Relaxed crystal structures

Ba2Ca(BO3)2 (C2/m), relaxed in PBE:
{"group": "C2/m", "cell": {"a": 9.443, "b": 5.705, "c": 6.646, "beta": 114.25}, "sites": [["Ca", "2a", 0, 0, 0], ["Ba", "4i", 0.2714, 0, 0.7179], ["B", "4i", 0.3747, 0, 0.23], ["O", "4i", 0.2535, 0, 0.2999], ["O", "8j", 0.4315, 0.21, 0.1873]]}

KBa4B3N6 (R-3m), relaxed in r2SCAN:
{"group": "R-3m", "cell": {"a": 11.505, "c": 7.029}, "sites": [["Ba", "3a", 0, 0, 0], ["K", "3b", 0, 0, 0.5], ["Ba", "9d", 0.5, 0, 0.5], ["B", "9e", 0.5, 0, 0], ["N", "18h", 0.115, -0.115, 0.2093]]}

Ba5B3CN5 (I4mm), relaxed in r2SCAN:
{"group": "I4mm", "cell": {"a": 8.175, "c": 8.226}, "sites": [["Ba", "2a", 0, 0, 0], ["Ba", "8c", 0.2523, 0.2523, 0.2393], ["B", "4b", 0, 0.5, -0.0105], ["N", "8d", 0.335, 0, -0.01], ["C", "2a", 0, 0, 0.3381], ["B", "2a", 0, 0, 0.5129], ["N", "2a", 0, 0, 0.6799]]}

Ba2H3(BH4) (P3m1), relaxed in r2SCAN:
{"group": "P3m1", "cell": {"a": 4.486, "c": 7.537}, "sites": [["B", "1a", 0, 0, 0], ["H", "1a", 0, 0, 0.1619], ["H", "3d", 0.1487, -0.1487, -0.0531], ["Ba", "1b", "1/3", "2/3", 0.2992], ["Ba", "1c", "2/3", "1/3", 0.6976], ["H", "1a", 0, 0, 0.5061], ["H", "1b", "1/3", "2/3", 0.6457], ["H", "1c", "2/3", "1/3", 0.3376]]}

Ba2(BH4)P (R3m), relaxed in r2SCAN:
{"group": "R3m", "cell": {"a": 4.722, "c": 23.281}, "sites": [["P", "3a", 0, 0, 0], ["Ba", "3a", 0, 0, 0.2618], ["Ba", "3a", 0, 0, 0.7386], ["B", "3a", 0, 0, 0.5017], ["H", "3a", 0, 0, 0.5542], ["H", "9b", -0.1414, 0.1414, 0.4841]]}

KBaBN2 (Cmcm), relaxed in PBE:
{"group": "Cmcm", "cell": {"a": 5.707, "b": 11.706, "c": 5.771}, "sites": [["K", "4c", 0, 0.0813, 0.25], ["Ba", "4c", 0, 0.379, 0.25], ["B", "4c", 0, 0.7217, 0.25], ["N", "4c", 0, 0.6053, 0.25], ["N", "4c", 0, 0.8369, 0.25]]}

Ba5B2O2N4 (I4/mmm), relaxed in r2SCAN:
{"group": "I4/mmm", "cell": {"a": 7.978, "c": 8.662}, "sites": [["Ba", "2a", 0, 0, 0], ["Ba", "8f", 0.25, 0.25, 0.25], ["B", "4c", 0, 0.5, 0], ["N", "8i", 0.3323, 0, 0], ["O", "4e", 0, 0, 0.2864]]}

Ba2(BH4)P (P63mc), relaxed in r2SCAN:
{"group": "P6_3mc", "cell": {"a": 4.667, "c": 15.694}, "sites": [["P", "2a", 0, 0, 0], ["Ba", "2b", "1/3", "2/3", 0.1059], ["Ba", "2b", "1/3", "2/3", 0.3903], ["B", "2b", "1/3", "2/3", 0.7574], ["H", "2b", "1/3", "2/3", 0.8355], ["H", "6c", 0.1895, -0.1895, 0.7327]]}

NaBaBN2 (Cmcm), relaxed in PBE:
{"group": "Cmcm", "cell": {"a": 5.558, "b": 11.198, "c": 5.677}, "sites": [["Na", "4c", 0, 0.0743, 0.25], ["Ba", "4c", 0, 0.3799, 0.25], ["B", "4c", 0, 0.739, 0.25], ["N", "4c", 0, 0.6177, 0.25], ["N", "4c", 0, 0.8593, 0.25]]}

Ba3YB3N6 (R-3m), relaxed in PBE:
{"group": "R-3m", "cell": {"a": 11.133, "c": 6.549}, "sites": [["Y", "3a", 0, 0, 0], ["Ba", "9d", 0.5, 0, 0.5], ["B", "9e", 0.5, 0, 0], ["N", "18h", 0.11, -0.11, 0.2084]]}
